Relaxed surfaces of TaY3N4 (C2/m)

Miller indices refer to the conventional cell with roughly a = 11.2 Å, b = 3.4 Å, c = 5.8 Å, beta = 100.0°. A slab's termination, or an adsorbate's site, needn't be the most stable one. Unless it was free, the lattice is the bulk crystal's, which may come from another functional.

A (31-1) slab with N added as an adsorbate (17 N, 4 Ta and 12 Y atoms), relaxed in RPBE with the first 16 atoms held:
33
Lattice="6.7515 0 0 3.3646 6.7396 0 0 0 22.6933" pbc="T T F"
Y 1.653 1.62 6.526
N 3.513 3.532 6.522
N 6.565 3.539 6.534
Y 8.432 5.086 6.509
N 6.554 6.61 6.501
Y 5.06 1.755 6.57
N 3.45 6.662 6.655
Ta 5.043 5.069 6.807
N 1.586 1.614 8.817
N 4.991 5.114 8.785
N 8.543 5.151 8.83
Y 3.403 0.023 8.939
N 5.155 1.627 8.932
Y 3.368 3.331 8.947
Y 6.769 3.363 8.939
Ta 6.691 0.068 8.954
N 6.664 0.088 11.262
Y 1.677 1.703 11.332
N 6.591 3.249 11.334
Y 5.034 5.061 11.326
Y 8.416 5.054 11.331
N 3.534 0.134 11.351
Ta 5.166 1.63 11.401
N 3.421 3.33 11.518
N 5.235 1.507 13.331
N 5.228 5.337 13.519
Y 3.478 0.109 13.805
N 1.724 1.805 13.798
Ta 3.031 3.384 13.766
N 8.506 4.998 13.832
Y 3.488 6.695 13.793
Y 6.313 3.411 14.078
N 4.25 3.26 15.15

A (31-1) slab (16 N, 4 Ta and 12 Y atoms), relaxed in RPBE with the first 16 atoms held:
32
Lattice="6.7515 0 0 3.3646 6.7396 0 0 0 22.6933" pbc="T T F"
Y 1.653 1.62 6.526
N 3.513 3.532 6.522
N 6.565 3.539 6.534
Y 8.432 5.086 6.509
N 6.554 6.61 6.501
Y 5.06 1.755 6.57
N 3.45 6.662 6.655
Ta 5.043 5.069 6.807
N 1.586 1.614 8.817
N 4.991 5.114 8.785
N 8.543 5.151 8.83
Y 3.403 0.023 8.939
N 5.155 1.627 8.932
Y 3.368 3.331 8.947
Y 6.769 3.363 8.939
Ta 6.691 0.068 8.954
Ta 5.138 1.604 11.238
Y 5.073 5.084 11.247
N 6.674 0.045 11.265
Y 1.672 1.653 11.254
Y 8.423 5.052 11.254
N 3.49 0.062 11.379
N 3.449 3.3 11.411
N 6.649 3.266 11.364
Ta 3.397 3.347 13.386
N 4.991 1.752 13.538
Y 3.381 6.658 13.623
Y 3.425 0.056 13.669
N 1.885 1.803 13.688
Y 6.76 3.327 13.684
N 4.926 4.881 13.67
N 8.626 4.875 13.659
